Relaxed structures: Fm-3m CeO2(111) on Fm-3m Cs2TeCl6(111)

4 cells of CeO2(111) on 1 of Cs2TeCl6(111), with [1-10] along [10-1]; the film is strained by −4.3% and −4.3% in the plane and +5.5% along its normal. The learned potential PET-MAD placed the film on the substrate, for up to three pairs of terminations. DFT then relaxed up to 6 Å on each side of the interface, with the rest of the substrate held and the rest of the film rigid, and the same atoms of each slab alone.

The interface (24 Ce, 24 Cl, 8 Cs, 48 O and 4 Te atoms), relaxed in r2SCAN+rVV10:
108
Lattice="7.3418 0 0 -3.6709 6.3582 0 0 0 56" pbc="T T F"
Cl 3.67 4.254 7.148
Cl 1.823 1.06 7.154
Cl 5.518 1.053 7.158
Cs 0.005 4.24 7.227
Te 0.003 0.001 8.59
Cl 0.001 2.074 10.099
Cl -1.871 5.323 10.099
Cl 1.874 5.322 10.098
Cs 3.676 2.125 10.168
Cs 0 0 13.152
Cl 3.671 0.037 13.179
Cl 1.868 3.161 13.179
Cl 5.474 3.161 13.179
Te 3.671 2.119 14.651
Cl 1.868 1.078 16.123
Cl 5.474 1.078 16.123
Cs 0 4.239 16.15
Cl 3.671 4.202 16.123
Cs 3.671 2.119 19.147
Cl 0 2.157 19.173
Cl -1.803 5.28 19.173
Cl 1.803 5.28 19.173
Te 0 4.239 20.646
Cs 0 0 22.144
Cl -1.803 3.198 22.118
Cl 1.803 3.198 22.118
Cl 0 6.321 22.118
Cs -0.008 4.25 25.135
Cl 1.772 1.04 25.186
Cl 5.552 1.04 25.185
Cl 3.662 4.315 25.188
Te 7.331 0.014 26.711
Cs 3.661 2.134 27.983
Cl -0.011 2.151 28.11
Cl -1.831 5.305 28.113
Cl 1.809 5.304 28.112
O 7.328 0.018 30.693
O 3.658 0.074 30.682
O 1.869 3.17 30.683
O 5.445 3.169 30.682
Ce -0.014 2.134 31.493
Ce -1.853 5.319 31.492
Ce 1.825 5.319 31.493
Ce 3.657 2.138 31.647
O -0.014 4.257 32.325
O 1.799 1.065 32.399
O 5.515 1.065 32.399
O 3.657 4.284 32.399
O -0.014 2.15 33.975
O 3.657 2.138 33.986
O -1.839 5.311 33.975
O 1.811 5.311 33.975
Ce 1.815 1.074 34.826
Ce 5.499 1.074 34.826
Ce -0.014 4.257 34.815
Ce 3.657 4.265 34.826
O 3.657 0.022 35.667
O 7.328 0.019 35.668
O 1.824 3.196 35.667
O 5.49 3.196 35.667
O 1.821 1.078 37.282
O 5.492 1.078 37.282
O -0.014 4.257 37.282
O 3.657 4.257 37.282
Ce 3.657 0.018 38.124
Ce 7.328 0.018 38.124
Ce 1.822 3.198 38.124
Ce 5.493 3.198 38.124
O -0.014 2.138 38.966
O 3.657 2.138 38.966
O -1.849 5.317 38.966
O 1.821 5.317 38.966
O 3.657 0.019 40.585
O 7.328 0.019 40.585
O 1.821 3.198 40.585
O 5.492 3.198 40.585
Ce -0.014 2.138 41.427
Ce 3.657 2.138 41.427
Ce -1.849 5.317 41.427
Ce 1.822 5.317 41.427
O 1.821 1.078 42.269
O 5.492 1.078 42.269
O -0.014 4.258 42.269
O 3.657 4.258 42.269
O -0.014 2.137 43.873
O 3.657 2.137 43.873
O -1.849 5.316 43.873
O 1.822 5.316 43.873
Ce 1.822 1.079 44.708
Ce 5.493 1.079 44.708
Ce -0.014 4.258 44.708
Ce 3.657 4.258 44.708
O 3.658 0.019 45.561
O 7.329 0.019 45.561
O 1.823 3.198 45.561
O 5.494 3.198 45.561
O 1.825 1.079 47.16
O 5.496 1.079 47.16
O -0.011 4.258 47.16
O 3.66 4.258 47.16
Ce -0.009 0.018 48.006
Ce 3.661 0.018 48.006
Ce -1.845 3.197 48.006
Ce 1.826 3.197 48.006
O -0.008 2.139 48.861
O 3.663 2.139 48.861
O -1.843 5.319 48.861
O 1.828 5.319 48.861

The strained slab of Fm-3m CeO2(111) alone (24 Ce and 48 O atoms), relaxed in r2SCAN+rVV10:
72
Lattice="7.3418 0 0 -3.6709 6.3582 0 0 0 32" pbc="T T F"
O 3.657 0.02 6.913
O 7.328 0.02 6.913
O 1.821 3.199 6.913
O 5.492 3.199 6.913
Ce -0.014 2.14 7.766
Ce 3.657 2.14 7.766
Ce -1.849 5.319 7.766
Ce 1.821 5.319 7.766
O 1.822 1.08 8.614
O 5.492 1.08 8.614
O -0.014 4.259 8.614
O 3.657 4.259 8.614
O -0.014 2.14 10.203
O 3.657 2.14 10.203
O -1.849 5.319 10.204
O 1.822 5.319 10.204
Ce 1.822 1.081 11.05
Ce -0.014 4.26 11.05
Ce 3.657 4.26 11.05
Ce 5.492 1.081 11.05
O 3.657 0.021 11.896
O 7.328 0.021 11.896
O 1.821 3.2 11.895
O 5.492 3.2 11.896
O 1.821 1.082 13.507
O 5.492 1.082 13.507
O -0.014 4.261 13.507
O 3.657 4.261 13.507
Ce 3.657 0.022 14.35
Ce 7.328 0.022 14.35
Ce 1.821 3.201 14.35
Ce 5.492 3.201 14.35
O -0.014 2.141 15.191
O 3.656 2.141 15.191
O -1.85 5.321 15.191
O 1.821 5.321 15.191
O 3.657 0.022 16.81
O 7.327 0.022 16.81
O 1.821 3.201 16.81
O 5.492 3.201 16.81
Ce -0.014 2.141 17.653
Ce 3.657 2.141 17.653
Ce -1.849 5.32 17.653
Ce 1.821 5.32 17.653
O 1.821 1.082 18.494
O 5.492 1.082 18.494
O -0.014 4.261 18.494
O 3.656 4.261 18.494
O -0.014 2.141 20.098
O 3.657 2.141 20.098
O -1.85 5.32 20.098
O 1.821 5.32 20.098
Ce 1.821 1.082 20.934
Ce 5.492 1.082 20.934
Ce -0.014 4.261 20.934
Ce 3.657 4.261 20.934
O -0.013 0.022 21.786
O 3.658 0.022 21.786
O -1.849 3.201 21.786
O 1.822 3.201 21.786
O 1.825 1.082 23.386
O 5.495 1.082 23.386
O -0.011 4.261 23.386
O 3.66 4.261 23.386
Ce -0.01 0.022 24.231
Ce 3.661 0.022 24.231
Ce -1.845 3.201 24.231
Ce 1.826 3.201 24.231
O -0.008 2.143 25.086
O 3.663 2.143 25.086
O -1.843 5.322 25.086
O 1.827 5.322 25.086
